Relaxed structures from a DFT study of Nb on Hf's site next to interstitial N in HfO2 (P21/c)

They can include metastable forms, forms that only their symmetry keeps from distorting, and reference structures, such as a clean host or a free molecule. Many lattices were held, and may come from another functional. Learned potentials proposed many of the starting structures, and made any amorphous part.

A supercell with the defect (31 Hf, 1 N, 1 Nb and 64 O atoms, charge +2), relaxed in r2SCAN:
97
Lattice="1.7293 0 -10.4475 9.3624 0 5.2101 -5.1136 -10.3633 0.0068" pbc="T T T"
O -1.319 -8.719 -9.662
Hf 0.398 -2.372 -9.358
Hf -2.645 -10.082 -8.945
O 4.181 -1.024 -8.735
O -0.767 -6.063 -8.642
N 3.973 -2.372 -8.279
O 1.065 -3.837 -7.963
O 1.021 -9.05 -7.941
O 1.547 -6.53 -7.74
O 1.519 -1.295 -7.733
O -1.737 -9.488 -7.093
O 3.315 -4.435 -6.972
Hf 5.091 -5.409 -6.759
Hf -0.019 -5.385 -6.739
Hf 5.103 -0.154 -6.687
Hf 2.258 -2.782 -6.352
Hf 2.193 -7.981 -6.295
Hf 7.315 -2.818 -6.312
O 3.933 -6.939 -6.073
O -1.187 -6.896 -6.019
O 3.888 -1.598 -5.944
O 0.64 -3.904 -5.351
O 5.729 -3.919 -5.372
O 0.617 -9.105 -5.317
O 5.687 -9.091 -5.345
O 1.123 -6.425 -5.114
O 6.226 -6.44 -5.133
O 1.107 -1.244 -5.122
O 6.248 -1.246 -5.122
O -2.154 -8.654 -4.429
O 2.908 -8.605 -4.399
O 8.05 -3.462 -4.43
O 2.944 -3.436 -4.421
Hf -0.45 -2.377 -4.162
Hf -0.437 -7.554 -4.124
Hf 4.632 -7.522 -4.146
Hf 4.663 -2.362 -4.124
Hf -3.347 -10.141 -3.707
Hf 1.77 -10.146 -3.678
Hf 6.872 -4.98 -3.717
Hf 1.753 -4.935 -3.711
O -1.604 -6.062 -3.394
O 3.48 -6.003 -3.432
O 3.46 -0.897 -3.365
O 8.602 -0.853 -3.441
O 0.181 -9.029 -2.708
O 5.26 -8.995 -2.727
O 0.184 -3.833 -2.727
O 5.315 -3.849 -2.723
O 0.7 -6.507 -2.492
O 5.794 -6.512 -2.522
O 0.68 -1.334 -2.514
O 5.795 -1.329 -2.491
O -2.62 -9.515 -1.797
O 2.487 -9.513 -1.781
O 7.626 -4.323 -1.824
O 2.487 -4.29 -1.74
Hf -0.868 -5.408 -1.505
Hf 4.212 -5.401 -1.547
Hf 4.218 -0.209 -1.529
Hf 9.335 -0.209 -1.517
Hf 1.327 -7.988 -1.089
Hf 6.46 -7.976 -1.1
Hf 6.477 -2.818 -1.127
Hf 1.3 -2.747 -1.14
O -2.072 -6.926 -0.811
O 3.065 -6.922 -0.836
O 8.161 -1.729 -0.836
O 3.109 -1.778 -0.72
O -0.234 -9.131 -0.097
O 4.882 -9.083 -0.118
O -0.127 -3.933 -0.095
O 4.836 -3.887 -0.095
O 0.223 -6.467 0.119
O 5.379 -6.408 0.08
O 0.23 -1.239 0.087
O 5.379 -1.275 0.153
O 2.062 -8.596 0.837
O 7.18 -3.47 0.778
O 2.049 -3.24 0.978
Hf -1.362 -7.588 1.075
Hf 3.81 -7.546 1.063
Nb 3.986 -2.441 1.054
Hf 0.911 -10.11 1.53
Hf 6.065 -5.006 1.521
Hf 0.833 -5.068 1.573
O 2.651 -5.96 1.73
O 7.723 -0.864 1.78
O 4.502 -3.859 2.439
O 4.434 -9.036 2.489
O 4.928 -6.529 2.695
O 4.833 -1.357 2.672
O 1.593 -9.53 3.439
O 6.761 -4.337 3.429
Hf 8.454 -0.213 3.667
Hf 5.564 -7.999 4.112
O 7.304 -1.747 4.386

A supercell with the defect (31 Hf, 1 N, 1 Nb and 64 O atoms, charge +2), relaxed in HSE06:
97
Lattice="1.7293 0 -10.4475 9.3624 0 5.2101 -5.1136 -10.3633 0.0068" pbc="T T T"
O -1.31 -8.732 -9.68
Hf 0.394 -2.371 -9.359
Hf -2.638 -10.082 -8.949
O 4.175 -1.047 -8.737
O -0.777 -6.08 -8.623
N 3.983 -2.378 -8.293
O 1.072 -3.839 -7.971
O 1.032 -9.051 -7.945
O 1.538 -6.525 -7.732
O 1.516 -1.295 -7.73
O -1.725 -9.477 -7.111
O 3.315 -4.435 -6.978
Hf 5.085 -5.412 -6.757
Hf -0.024 -5.384 -6.736
Hf 5.101 -0.153 -6.685
Hf 2.27 -2.785 -6.355
Hf 2.198 -7.982 -6.293
Hf 7.319 -2.82 -6.313
O 3.926 -6.928 -6.056
O -1.197 -6.88 -6.001
O 3.882 -1.587 -5.934
O 5.701 -9.09 -5.351
O 0.652 -3.902 -5.358
O 5.741 -3.919 -5.38
O 0.627 -9.105 -5.325
O 1.113 -6.427 -5.105
O 6.215 -6.442 -5.125
O 1.095 -1.242 -5.116
O 6.238 -1.247 -5.114
O 8.064 -3.481 -4.451
O -2.142 -8.671 -4.449
O 2.918 -8.621 -4.415
O 2.955 -3.448 -4.436
Hf -0.453 -2.376 -4.164
Hf -0.441 -7.554 -4.123
Hf 4.63 -7.522 -4.144
Hf 4.658 -2.359 -4.124
Hf -3.342 -10.139 -3.709
Hf 1.775 -10.147 -3.675
Hf 6.877 -4.98 -3.717
Hf 1.758 -4.933 -3.711
O -1.616 -6.081 -3.376
O 3.472 -6.017 -3.416
O 3.451 -0.91 -3.35
O 8.592 -0.874 -3.422
O 0.193 -9.031 -2.715
O 5.273 -8.999 -2.736
O 0.197 -3.833 -2.734
O 5.326 -3.85 -2.73
O 0.689 -6.506 -2.483
O 5.784 -6.51 -2.515
O 0.673 -1.333 -2.507
O 5.784 -1.327 -2.482
O -2.608 -9.499 -1.815
O 2.5 -9.497 -1.797
O 2.495 -4.277 -1.754
O 7.637 -4.304 -1.843
Hf -0.87 -5.409 -1.504
Hf 4.209 -5.4 -1.547
Hf 4.213 -0.21 -1.529
Hf 9.334 -0.212 -1.518
Hf 1.333 -7.99 -1.088
Hf 6.467 -7.978 -1.102
Hf 6.48 -2.819 -1.127
Hf 1.306 -2.744 -1.143
O -2.084 -6.909 -0.792
O 3.055 -6.906 -0.82
O 8.148 -1.712 -0.818
O 3.109 -1.773 -0.709
O -0.223 -9.132 -0.104
O 4.894 -9.08 -0.127
O -0.105 -3.935 -0.101
O 4.839 -3.877 -0.098
O 0.211 -6.471 0.128
O 5.37 -6.407 0.086
O 0.218 -1.24 0.09
O 5.369 -1.278 0.169
O 2.074 -8.612 0.82
O 7.193 -3.49 0.757
O 2.054 -3.22 0.997
Hf -1.369 -7.589 1.075
Hf 3.808 -7.544 1.061
Nb 3.985 -2.438 1.056
Hf 0.916 -10.108 1.53
Hf 6.069 -5.005 1.522
Hf 0.83 -5.075 1.581
O 2.641 -5.975 1.746
O 7.714 -0.88 1.798
O 4.512 -3.854 2.427
O 4.446 -9.037 2.481
O 4.917 -6.527 2.702
O 4.817 -1.356 2.677
O 1.606 -9.512 3.422
O 6.774 -4.319 3.41
Hf 8.45 -0.215 3.666
Hf 5.568 -7.999 4.111
O 7.291 -1.729 4.404

A supercell with the defect (31 Hf, 1 N, 1 Nb and 64 O atoms, charge +2), relaxed in PBEsol:
97
Lattice="1.7293 0 -10.4475 9.3624 0 5.2101 -5.1136 -10.3633 0.0068" pbc="T T T"
O -1.316 -8.721 -9.664
Hf 0.399 -2.367 -9.359
Hf -2.648 -10.078 -8.947
O 4.174 -1.034 -8.727
O -0.769 -6.062 -8.641
N 3.968 -2.375 -8.273
O 1.067 -3.835 -7.963
O 1.023 -9.048 -7.938
O 1.545 -6.531 -7.741
O 1.521 -1.295 -7.737
O -1.733 -9.488 -7.096
O 3.318 -4.439 -6.975
Hf 5.096 -5.414 -6.759
Hf -0.016 -5.388 -6.738
Hf 5.108 -0.157 -6.687
Hf 2.264 -2.787 -6.358
Hf 2.192 -7.986 -6.295
Hf 7.312 -2.822 -6.313
O 3.93 -6.938 -6.07
O -1.188 -6.895 -6.017
O 3.889 -1.596 -5.944
O 0.643 -3.903 -5.352
O 5.731 -3.92 -5.367
O 0.619 -9.105 -5.314
O 5.687 -9.09 -5.346
O 1.123 -6.423 -5.115
O 6.226 -6.44 -5.135
O 1.108 -1.242 -5.126
O 6.248 -1.245 -5.122
O -2.15 -8.654 -4.431
O 2.911 -8.605 -4.401
O 8.053 -3.462 -4.432
O 2.949 -3.437 -4.427
Hf -0.446 -2.372 -4.164
Hf -0.434 -7.548 -4.123
Hf 4.634 -7.516 -4.145
Hf 4.666 -2.357 -4.123
Hf -3.347 -10.136 -3.708
Hf 1.768 -10.141 -3.677
Hf 6.869 -4.975 -3.718
Hf 1.752 -4.928 -3.712
O -1.607 -6.062 -3.393
O 3.478 -6.003 -3.429
O 3.458 -0.899 -3.362
O 8.601 -0.854 -3.438
O 0.182 -9.029 -2.705
O 5.26 -8.993 -2.725
O 0.184 -3.833 -2.726
O 5.316 -3.848 -2.72
O 0.699 -6.507 -2.494
O 5.794 -6.511 -2.523
O 0.68 -1.335 -2.518
O 5.794 -1.329 -2.491
O -2.618 -9.517 -1.798
O 2.491 -9.511 -1.783
O 7.628 -4.322 -1.825
O 2.491 -4.286 -1.746
Hf -0.867 -5.413 -1.506
Hf 4.214 -5.404 -1.546
Hf 4.22 -0.216 -1.525
Hf 9.339 -0.214 -1.518
Hf 1.324 -7.993 -1.089
Hf 6.461 -7.981 -1.101
Hf 1.297 -2.751 -1.141
Hf 6.474 -2.822 -1.125
O -2.075 -6.925 -0.809
O 3.061 -6.92 -0.834
O 8.157 -1.727 -0.834
O 3.107 -1.781 -0.712
O -0.234 -9.132 -0.096
O 4.884 -9.083 -0.118
O -0.122 -3.935 -0.094
O 4.836 -3.887 -0.091
O 0.222 -6.468 0.117
O 5.378 -6.408 0.077
O 0.229 -1.238 0.083
O 5.377 -1.274 0.154
O 2.065 -8.597 0.834
O 7.183 -3.47 0.776
O 2.047 -3.237 0.986
Hf -1.362 -7.583 1.075
Hf 3.813 -7.542 1.062
Nb 3.985 -2.438 1.056
Hf 0.91 -10.106 1.529
Hf 6.061 -5 1.519
Hf 0.831 -5.068 1.574
O 2.65 -5.963 1.732
O 7.721 -0.865 1.781
O 4.498 -3.858 2.443
O 4.436 -9.036 2.489
O 4.928 -6.531 2.693
O 4.83 -1.357 2.671
O 1.597 -9.529 3.437
O 6.761 -4.337 3.426
Hf 8.456 -0.218 3.666
Hf 5.562 -8.005 4.111
O 7.301 -1.747 4.387

A supercell with the defect (31 Hf, 1 N, 1 Nb and 64 O atoms, charge +2), relaxed in RPBE:
97
Lattice="1.7293 0 -10.4475 9.3624 0 5.2101 -5.1136 -10.3633 0.0068" pbc="T T T"
O -1.334 -8.697 -9.634
Hf 0.401 -2.373 -9.36
Hf -2.653 -10.082 -8.941
O 4.198 -1.012 -8.753
O -0.745 -6.028 -8.68
N 3.978 -2.367 -8.278
O 1.053 -3.835 -7.954
O 1.004 -9.046 -7.934
O 1.559 -6.538 -7.75
O 1.526 -1.3 -7.737
O -1.754 -9.512 -7.069
O 3.302 -4.45 -6.946
Hf 5.096 -5.405 -6.763
Hf -0.015 -5.386 -6.742
Hf 5.107 -0.158 -6.688
Hf 2.189 -7.982 -6.296
Hf 2.251 -2.78 -6.344
Hf 7.312 -2.816 -6.313
O 3.953 -6.969 -6.11
O -1.163 -6.932 -6.054
O 3.893 -1.608 -5.949
O 5.712 -3.919 -5.363
O 0.604 -9.11 -5.306
O 5.669 -9.093 -5.338
O 0.624 -3.908 -5.342
O 1.138 -6.421 -5.125
O 6.241 -6.436 -5.144
O 1.12 -1.241 -5.129
O 6.264 -1.244 -5.132
O -2.174 -8.621 -4.396
O 2.885 -8.569 -4.366
O 2.924 -3.41 -4.389
O 8.024 -3.423 -4.394
Hf -0.448 -2.376 -4.161
Hf -0.433 -7.553 -4.125
Hf 4.634 -7.52 -4.148
Hf 4.667 -2.362 -4.121
Hf -3.351 -10.14 -3.704
Hf 1.767 -10.146 -3.678
Hf 6.867 -4.979 -3.718
Hf 1.747 -4.936 -3.71
O 3.5 -5.973 -3.463
O 8.627 -0.813 -3.48
O -1.577 -6.022 -3.431
O 3.475 -0.871 -3.385
O 0.165 -9.025 -2.699
O 5.243 -8.99 -2.716
O 0.167 -3.83 -2.717
O 5.3 -3.847 -2.713
O 0.716 -6.511 -2.501
O 5.809 -6.517 -2.533
O 0.692 -1.336 -2.526
O 5.809 -1.333 -2.501
O -2.644 -9.55 -1.763
O 7.6 -4.362 -1.788
O 2.461 -9.549 -1.745
O 2.469 -4.319 -1.715
Hf -0.866 -5.405 -1.505
Hf 4.214 -5.402 -1.548
Hf 4.221 -0.209 -1.527
Hf 9.336 -0.208 -1.517
Hf 1.322 -7.988 -1.088
Hf 6.457 -7.977 -1.099
Hf 6.473 -2.82 -1.126
Hf 1.299 -2.749 -1.142
O 3.083 -6.955 -0.867
O 8.184 -1.766 -0.872
O -2.05 -6.959 -0.847
O 3.124 -1.801 -0.741
O -0.248 -9.133 -0.087
O 4.867 -9.088 -0.108
O -0.14 -3.931 -0.084
O 4.826 -3.899 -0.088
O 0.237 -6.46 0.109
O 5.393 -6.406 0.07
O 5.391 -1.271 0.141
O 0.246 -1.235 0.08
O 7.155 -3.43 0.815
O 2.037 -8.557 0.876
O 2.053 -3.242 0.978
Hf -1.358 -7.586 1.072
Hf 3.81 -7.545 1.063
Nb 3.994 -2.441 1.051
Hf 0.907 -10.11 1.532
Hf 6.06 -5.006 1.52
Hf 0.836 -5.065 1.57
O 2.673 -5.923 1.697
O 7.746 -0.826 1.745
O 4.49 -3.855 2.45
O 4.418 -9.031 2.498
O 4.942 -6.532 2.685
O 4.852 -1.357 2.663
O 1.566 -9.571 3.476
O 6.736 -4.374 3.465
Hf 8.457 -0.213 3.667
Hf 5.56 -7.999 4.112
O 7.332 -1.788 4.348
